Relaxed structures: HfTa2Cr8Al

In HfTa2Cr8Al, one Ta atom in 6 (next to 12 Cr, 3 Hf and 1 Ta) was replaced by Zr or Nb. All runs used one cell of 36 atoms, in which the atoms and the lattice relaxed.

HfTa2Cr8Al (P3m1), relaxed in r2SCAN+SOC:
{"group": "P3m1", "cell": {"a": 4.868, "c": 7.961}, "sites": [["Al", "1a", 0, 0, 0.625], ["Cr", "1c", "2/3", "1/3", 0.0617], ["Cr", "1c", "2/3", "1/3", 0.5627], ["Cr", "3d", 0.0054, 0.5027, 0.8088], ["Cr", "3d", 0.3264, 0.1632, 0.3171], ["Hf", "1a", 0, 0, 0.0008], ["Ta", "1b", "1/3", "2/3", 0.127], ["Ta", "1b", "1/3", "2/3", 0.5042]]}

HfTa2Cr8Al (P3m1), relaxed in HSE06:
{"group": "P3m1", "cell": {"a": 4.84, "c": 7.962}, "sites": [["Al", "1a", 0, 0, 0.6244], ["Cr", "1c", "2/3", "1/3", 0.061], ["Cr", "1c", "2/3", "1/3", 0.5621], ["Cr", "3d", 0.0041, 0.5021, 0.8092], ["Cr", "3d", 0.3263, 0.1632, 0.3171], ["Hf", "1a", 0, 0, 0.001], ["Ta", "1b", "1/3", "2/3", 0.1276], ["Ta", "1b", "1/3", "2/3", 0.5043]]}

HfTa2Cr8Al (P3m1), relaxed in HSE12:
{"group": "P3m1", "cell": {"a": 4.832, "c": 7.95}, "sites": [["Al", "1a", 0, 0, 0.3758], ["Cr", "1c", "2/3", "1/3", 0.4379], ["Cr", "1c", "2/3", "1/3", 0.9396], ["Cr", "3d", 0.0036, 0.5018, 0.1908], ["Cr", "3d", 0.3264, 0.1632, 0.6829], ["Hf", "1a", 0, 0, 0.9988], ["Ta", "1b", "1/3", "2/3", 0.4955], ["Ta", "1b", "1/3", "2/3", 0.8722]]}

Zr substituting for Ta (next to 12 Cr, 3 Hf and 1 Ta) in HfTa2Cr8Al (P3m1), 1 in 6, relaxed in r2SCAN:
{"group": "P31m", "cell": {"a": 8.462, "c": 7.973}, "sites": [["Al", "3c", 0, 0.3335, 0.3749], ["Cr", "3c", 0, 0.4962, 0.6817], ["Cr", "3c", 0, 0.6638, 0.9389], ["Cr", "3c", 0, 0.6655, 0.437], ["Cr", "3c", 0, 0.8348, 0.1953], ["Cr", "6d", 0.165, 0.3362, 0.6814], ["Cr", "6d", 0.1694, 0.6661, 0.1914], ["Hf", "3c", 0, 0.3341, 0.9997], ["Ta", "1a", 0, 0, 0.4951], ["Ta", "2b", "1/3", "2/3", 0.4946], ["Ta", "2b", "1/3", "2/3", 0.8726], ["Zr", "1a", 0, 0, 0.8741]]}

Zr substituting for Ta (next to 12 Cr, 3 Hf and 1 Ta) in HfTa2Cr8Al (P3m1), 1 in 6, relaxed in PBEsol:
{"group": "P31m", "cell": {"a": 8.419, "c": 7.916}, "sites": [["Al", "3c", 0, 0.6665, 0.6254], ["Cr", "3c", 0, 0.1649, 0.8049], ["Cr", "3c", 0, 0.3345, 0.5624], ["Cr", "3c", 0, 0.3361, 0.0613], ["Cr", "3c", 0, 0.5037, 0.3182], ["Cr", "6d", 0.1648, 0.8289, 0.3185], ["Cr", "6d", 0.1696, 0.5034, 0.8086], ["Hf", "3c", 0, 0.6658, 0.0006], ["Ta", "1a", 0, 0, 0.505], ["Ta", "2b", "1/3", "2/3", 0.1274], ["Ta", "2b", "1/3", "2/3", 0.5055], ["Zr", "1a", 0, 0, 0.1259]]}

Zr substituting for Ta (next to 12 Cr, 3 Hf and 1 Ta) in HfTa2Cr8Al (P3m1), 1 in 6, relaxed in r2SCAN+SOC:
{"group": "P31m", "cell": {"a": 8.466, "c": 7.956}, "sites": [["Al", "3c", 0, 0.3335, 0.3748], ["Cr", "3c", 0, 0.4963, 0.6817], ["Cr", "3c", 0, 0.6637, 0.9392], ["Cr", "3c", 0, 0.6655, 0.4367], ["Cr", "3c", 0, 0.835, 0.1955], ["Cr", "6d", 0.1649, 0.3363, 0.6813], ["Cr", "6d", 0.1695, 0.6661, 0.1915], ["Hf", "3c", 0, 0.3341, 0.9996], ["Ta", "1a", 0, 0, 0.4949], ["Ta", "2b", "1/3", "2/3", 0.4945], ["Ta", "2b", "1/3", "2/3", 0.8726], ["Zr", "1a", 0, 0, 0.8741]]}

Zr substituting for Ta (next to 12 Cr, 3 Hf and 1 Ta) in HfTa2Cr8Al (P3m1), 1 in 6, relaxed in HSE06:
{"group": "P31m", "cell": {"a": 8.414, "c": 7.964}, "sites": [["Al", "3c", 0, 0.3332, 0.6247], ["Cr", "3c", 0, 0.4962, 0.3184], ["Cr", "3c", 0, 0.6639, 0.0599], ["Cr", "3c", 0, 0.6656, 0.5626], ["Cr", "3c", 0, 0.8343, 0.8051], ["Cr", "6d", 0.165, 0.3365, 0.3183], ["Cr", "6d", 0.1688, 0.6662, 0.8091], ["Hf", "3c", 0, 0.3338, 0.0009], ["Ta", "1a", 0, 0, 0.5043], ["Ta", "2b", "1/3", "2/3", 0.1281], ["Ta", "2b", "1/3", "2/3", 0.5057], ["Zr", "1a", 0, 0, 0.1262]]}

Zr substituting for Ta (next to 12 Cr, 3 Hf and 1 Ta) in HfTa2Cr8Al (P3m1), 1 in 6, relaxed in HSE12:
{"group": "P31m", "cell": {"a": 8.396, "c": 7.962}, "sites": [["Al", "3c", 0, 0.3331, 0.3755], ["Cr", "3c", 0, 0.4962, 0.6815], ["Cr", "3c", 0, 0.664, 0.9405], ["Cr", "3c", 0, 0.6657, 0.4372], ["Cr", "3c", 0, 0.8339, 0.195], ["Cr", "6d", 0.1651, 0.3367, 0.6818], ["Cr", "6d", 0.1685, 0.6663, 0.1906], ["Hf", "3c", 0, 0.3337, 0.9991], ["Ta", "1a", 0, 0, 0.4963], ["Ta", "2b", "1/3", "2/3", 0.4942], ["Ta", "2b", "1/3", "2/3", 0.8714], ["Zr", "1a", 0, 0, 0.8737]]}

Nb substituting for Ta (next to 12 Cr, 3 Hf and 1 Ta) in HfTa2Cr8Al (P3m1), 1 in 6, relaxed in r2SCAN:
{"group": "P31m", "cell": {"a": 8.428, "c": 7.984}, "sites": [["Al", "3c", 0, 0.6666, 0.6249], ["Cr", "3c", 0, 0.1642, 0.8081], ["Cr", "3c", 0, 0.3335, 0.5623], ["Cr", "3c", 0, 0.3341, 0.062], ["Cr", "3c", 0, 0.5038, 0.3172], ["Cr", "6d", 0.1637, 0.8298, 0.3173], ["Cr", "6d", 0.1692, 0.5026, 0.8091], ["Hf", "3c", 0, 0.6669, 0.0008], ["Nb", "1a", 0, 0, 0.1266], ["Ta", "1a", 0, 0, 0.5041], ["Ta", "2b", "1/3", "2/3", 0.1272], ["Ta", "2b", "1/3", "2/3", 0.5043]]}

Nb substituting for Ta (next to 12 Cr, 3 Hf and 1 Ta) in HfTa2Cr8Al (P3m1), 1 in 6, relaxed in PBEsol:
{"group": "P31m", "cell": {"a": 8.387, "c": 7.927}, "sites": [["Al", "3c", 0, 0.3334, 0.3748], ["Cr", "3c", 0, 0.4963, 0.6828], ["Cr", "3c", 0, 0.666, 0.9379], ["Cr", "3c", 0, 0.6666, 0.4382], ["Cr", "3c", 0, 0.8359, 0.1919], ["Cr", "6d", 0.1637, 0.3337, 0.6828], ["Cr", "6d", 0.1693, 0.6666, 0.1909], ["Hf", "3c", 0, 0.333, 0.999], ["Nb", "1a", 0, 0, 0.8735], ["Ta", "1a", 0, 0, 0.4959], ["Ta", "2b", "1/3", "2/3", 0.4956], ["Ta", "2b", "1/3", "2/3", 0.873]]}

Nb substituting for Ta (next to 12 Cr, 3 Hf and 1 Ta) in HfTa2Cr8Al (P3m1), 1 in 6, relaxed in r2SCAN+SOC:
{"group": "P31m", "cell": {"a": 8.433, "c": 7.964}, "sites": [["Al", "3c", 0, 0.6666, 0.6251], ["Cr", "3c", 0, 0.1641, 0.8079], ["Cr", "3c", 0, 0.3335, 0.5626], ["Cr", "3c", 0, 0.3341, 0.0616], ["Cr", "3c", 0, 0.5038, 0.3172], ["Cr", "6d", 0.1637, 0.8298, 0.3173], ["Cr", "6d", 0.1693, 0.5027, 0.809], ["Hf", "3c", 0, 0.667, 0.0009], ["Nb", "1a", 0, 0, 0.1264], ["Ta", "1a", 0, 0, 0.5042], ["Ta", "2b", "1/3", "2/3", 0.1271], ["Ta", "2b", "1/3", "2/3", 0.5044]]}

Nb substituting for Ta (next to 12 Cr, 3 Hf and 1 Ta) in HfTa2Cr8Al (P3m1), 1 in 6, relaxed in HSE06:
{"group": "P31m", "cell": {"a": 8.383, "c": 7.965}, "sites": [["Al", "3c", 0, 0.3334, 0.3755], ["Cr", "3c", 0, 0.4961, 0.6828], ["Cr", "3c", 0, 0.666, 0.939], ["Cr", "3c", 0, 0.6666, 0.438], ["Cr", "3c", 0, 0.8354, 0.1915], ["Cr", "6d", 0.1636, 0.3337, 0.6828], ["Cr", "6d", 0.1686, 0.6667, 0.1907], ["Hf", "3c", 0, 0.333, 0.9988], ["Nb", "1a", 0, 0, 0.8729], ["Ta", "1a", 0, 0, 0.4958], ["Ta", "2b", "1/3", "2/3", 0.4955], ["Ta", "2b", "1/3", "2/3", 0.8723]]}

Nb substituting for Ta (next to 12 Cr, 3 Hf and 1 Ta) in HfTa2Cr8Al (P3m1), 1 in 6, relaxed in HSE12:
{"group": "P31m", "cell": {"a": 8.37, "c": 7.952}, "sites": [["Al", "3c", 0, 0.3334, 0.3757], ["Cr", "3c", 0, 0.4961, 0.6827], ["Cr", "3c", 0, 0.666, 0.9397], ["Cr", "3c", 0, 0.6666, 0.438], ["Cr", "3c", 0, 0.8352, 0.1914], ["Cr", "6d", 0.1636, 0.3336, 0.6828], ["Cr", "6d", 0.1683, 0.6667, 0.1906], ["Hf", "3c", 0, 0.333, 0.9987], ["Nb", "1a", 0, 0, 0.8728], ["Ta", "1a", 0, 0, 0.4956], ["Ta", "2b", "1/3", "2/3", 0.4953], ["Ta", "2b", "1/3", "2/3", 0.872]]}
